Relaxed structures: Zn0.1875Cd0.8125Se/MgS0.875Se0.125 on InP(001)

Each layer is strained to the substrate's lattice, and an alloy is one quasirandom cell.

A superlattice of the two layers (Cd20Mg24S21Se27Zn4), relaxed in r2SCAN:
96
Lattice="8.3226 0 0 0 8.3226 0 0 0 34.8195" pbc="T T T"
Cd 0.001 4.17 0.677
Cd 4.161 4.163 0.727
Zn 0.022 8.307 0.72
Cd 4.144 8.318 0.802
Se 1.943 8.315 2.25
Se 6.382 8.315 2.214
Se 2.057 4.162 2.308
Se 6.265 4.162 2.304
Cd 6.328 2.049 3.87
Cd 1.994 2.062 3.887
Cd 1.996 6.255 3.896
Cd 6.326 6.267 3.879
Se 4.165 2.075 5.367
Se 4.165 6.246 5.375
Se 8.317 2.08 5.62
Se 8.317 6.238 5.625
Cd 4.159 0.002 6.973
Zn 8.319 0 6.97
Cd 4.16 4.157 6.978
Zn 8.318 4.158 6.983
Se 1.964 0.001 8.426
Se 6.353 0 8.426
Se 1.959 4.16 8.452
Se 6.358 4.16 8.453
Cd 2.001 2.065 10.061
Cd 6.315 2.066 10.058
Cd 2.001 6.257 10.059
Cd 6.314 6.256 10.056
Se 4.159 2.086 11.566
Se 4.159 6.237 11.566
Se 8.316 1.975 11.774
Se 8.316 6.349 11.772
Cd 4.169 0.001 13.178
Zn 8.306 0 13.237
Cd 4.16 4.162 13.186
Cd 8.319 4.162 13.249
Se 1.982 0.002 14.666
Se 6.333 0.002 14.702
Se 2.1 4.162 14.818
Se 6.219 4.162 14.824
Cd 2.064 2.027 16.356
Cd 6.255 2.046 16.386
Cd 2.064 6.298 16.353
Cd 6.256 6.279 16.383
Se 4.147 2.043 17.973
Se 0.012 2.056 18.006
Se 0.013 6.27 18.002
Se 4.147 6.281 17.968
Mg 0.069 4.164 19.435
Mg 4.091 4.165 19.393
Mg 0.004 0 19.517
Mg 4.159 8.321 19.499
S 2.092 4.166 20.825
Se 6.23 4.167 20.804
S 2.087 8.32 20.838
S 6.237 8.32 20.832
Mg 6.231 2.029 22.203
Mg 2.094 2.082 22.154
Mg 2.088 6.244 22.168
Mg 6.238 6.297 22.217
S 0.013 2.072 23.466
S 4.151 2.072 23.507
S 0.013 6.253 23.499
S 4.151 6.253 23.516
Mg 0.009 0.018 24.805
Mg 4.157 0.003 24.837
Mg 0.001 4.147 24.781
Mg 4.165 4.161 24.815
S 2.07 0.016 26.125
S 6.257 0.017 26.127
S 2.068 4.147 26.109
S 6.258 4.147 26.112
Mg 2.025 6.242 27.396
Mg 6.304 6.236 27.414
Mg 2.082 2.082 27.453
Mg 6.246 2.09 27.471
S 0.013 2.079 28.778
S 4.154 2.087 28.787
S 0.013 6.246 28.785
Se 4.155 6.235 28.796
Mg 0.007 0.007 30.114
Mg 0.065 4.157 30.093
Mg 4.159 0.064 30.179
Mg 4.106 4.096 30.196
S 2.065 0.015 31.461
S 6.261 0.014 31.455
S 2.047 4.147 31.541
Se 6.286 4.148 31.544
Mg 2.051 2.045 32.84
Mg 2.067 6.276 32.806
Mg 6.273 1.984 32.9
Mg 6.259 6.338 32.867
S 4.147 2.055 34.114
S 4.148 6.265 34.104
S 0.018 1.94 34.217
S 0.019 6.377 34.182
